Relaxed structures from a DFT study of Al on Ti's site in TiO2 (P42/mnm)

They can include metastable forms, forms that only their symmetry keeps from distorting, and reference structures, such as a clean host or a free molecule. Many lattices were held, and may come from another functional. Learned potentials proposed many of the starting structures, and made any amorphous part.

A supercell with the defect (1 Al, 96 O and 47 Ti atoms, net moment 1 μB), relaxed in HSE06:
144
Lattice="0 9.1924 8.8595 9.1924 0 -8.8595 0 9.1924 -8.8595" pbc="T T T"
O 7.799 7.826 -14.78
O 8.3 5.493 -13.291
Ti 6.873 6.944 -13.281
O 8.315 10.074 -13.295
Ti 6.94 11.414 -13.322
Ti 9.117 4.583 -11.816
O 7.785 7.789 -11.813
Ti 4.545 9.216 -11.803
O 6.008 10.594 -11.816
O 7.794 12.382 -11.815
Ti 9.117 13.785 -11.81
O 8.296 5.494 -10.337
Ti 6.9 6.911 -10.348
O 5.49 8.301 -10.336
O 3.695 10.081 -10.336
O 8.298 10.087 -10.329
Ti 6.862 11.483 -10.337
O 5.495 12.889 -10.331
O 8.307 14.689 -10.337
O 7.789 3.189 -8.852
O 5.993 6.009 -8.857
O 3.193 7.787 -8.86
O 7.789 7.791 -8.862
Ti 4.611 9.165 -8.857
O 6.001 10.599 -8.864
O 7.789 12.385 -8.86
Ti 9.145 9.158 -8.821
O 1.361 10.569 -8.841
O 8.301 0.893 -7.458
Ti 6.8 2.454 -7.4
O 5.472 3.726 -7.379
O 3.693 5.497 -7.373
O 8.293 5.492 -7.383
Ti 6.866 6.845 -7.372
Ti 2.242 6.956 -7.394
O 0.886 8.302 -7.412
O 5.488 8.3 -7.384
O 3.696 10.081 -7.383
O 8.297 10.085 -7.382
Ti 2.25 11.41 -7.401
Ti 6.885 11.525 -7.387
O 5.489 12.895 -7.385
O 8.305 14.687 -7.38
Ti 6.924 16.059 -7.409
O 6.017 1.399 -5.92
O 3.193 3.202 -5.902
O 7.796 3.179 -5.921
Ti 4.556 4.623 -5.908
O 1.403 6.006 -5.899
O 5.995 6.005 -5.906
O 3.189 7.794 -5.905
O 7.784 7.788 -5.902
Ti 4.553 9.161 -5.904
O 1.369 10.587 -5.93
O 6.003 10.599 -5.903
O 3.188 12.375 -5.902
O 7.79 12.384 -5.909
Ti 4.619 13.811 -5.914
Ti 9.177 13.774 -5.901
O 6.01 15.195 -5.91
Ti 0.092 9.076 -5.824
O 3.704 14.686 -4.451
O 3.709 0.902 -4.431
Ti 2.329 2.366 -4.411
O 0.896 3.706 -4.429
O 5.493 3.707 -4.43
O 3.706 5.487 -4.421
O 8.296 5.488 -4.432
Ti 2.31 6.803 -4.412
Ti 6.916 6.96 -4.437
O 0.912 8.282 -4.408
O 5.489 8.299 -4.428
O 3.697 10.083 -4.429
O 8.302 10.086 -4.423
Ti 6.852 11.448 -4.441
Ti 2.321 11.576 -4.447
O 0.895 12.898 -4.436
O 5.499 12.89 -4.434
Ti 2.349 15.999 -4.413
O 5.492 17.493 -4.437
Ti 4.732 4.604 -2.962
O 7.795 7.795 -2.956
Ti 4.564 9.213 -2.956
O 6.008 10.591 -2.952
O 3.19 12.386 -2.966
O 1.409 15.198 -2.96
O 6.004 15.201 -2.966
O 3.193 16.985 -2.96
O 3.179 3.183 -2.94
O 1.416 5.999 -2.948
O 6.006 6.001 -2.942
O 3.199 7.783 -2.948
Ti 0.039 9.245 -2.88
O 1.4 10.595 -2.947
O 7.797 12.38 -2.946
Ti 4.679 13.732 -2.909
Ti 2.255 2.3 -1.487
O 0.888 3.698 -1.472
O 3.708 5.491 -1.465
Ti 2.329 6.891 -1.485
O 0.894 8.302 -1.47
O 5.497 8.308 -1.473
O 3.704 10.092 -1.478
Ti 7.026 11.376 -1.46
Ti 2.292 11.485 -1.467
O 0.893 12.895 -1.477
O 5.474 12.914 -1.472
O 3.7 14.686 -1.492
Ti 2.232 16.132 -1.484
O 0.897 17.487 -1.462
Ti 6.914 6.942 -1.436
O 8.319 10.067 -1.446
O 3.179 3.183 -0.003
Ti 0.054 4.629 0.005
Ti 4.508 4.58 0
O 1.404 6.002 0.001
O 6.022 6.02 -0.001
O 3.193 7.793 0.004
O 7.812 7.826 0.012
Ti 4.639 9.199 0.007
O 1.408 10.6 0.001
O 6.007 10.596 0.011
O 3.184 12.391 0
Ti 0.028 13.763 -0.005
Ti 4.509 13.853 -0.043
O 1.408 15.192 -0.003
Al 0.039 18.338 -0.037
O 0.893 3.71 1.474
O 3.705 5.489 1.474
Ti 2.305 6.954 1.484
O 0.895 8.299 1.478
O 5.485 8.305 1.477
O 3.705 10.096 1.478
Ti 2.287 11.455 1.468
O 0.894 12.896 1.477
O 1.404 6.003 2.949
O 3.193 7.795 2.945
Ti 4.598 9.189 2.95
O 1.402 10.598 2.949
Ti 0.024 4.615 2.952
Ti 0.017 9.235 2.98
O 0.891 8.309 4.431
Ti 0.057 9.166 5.885
O 1.401 10.593 5.907
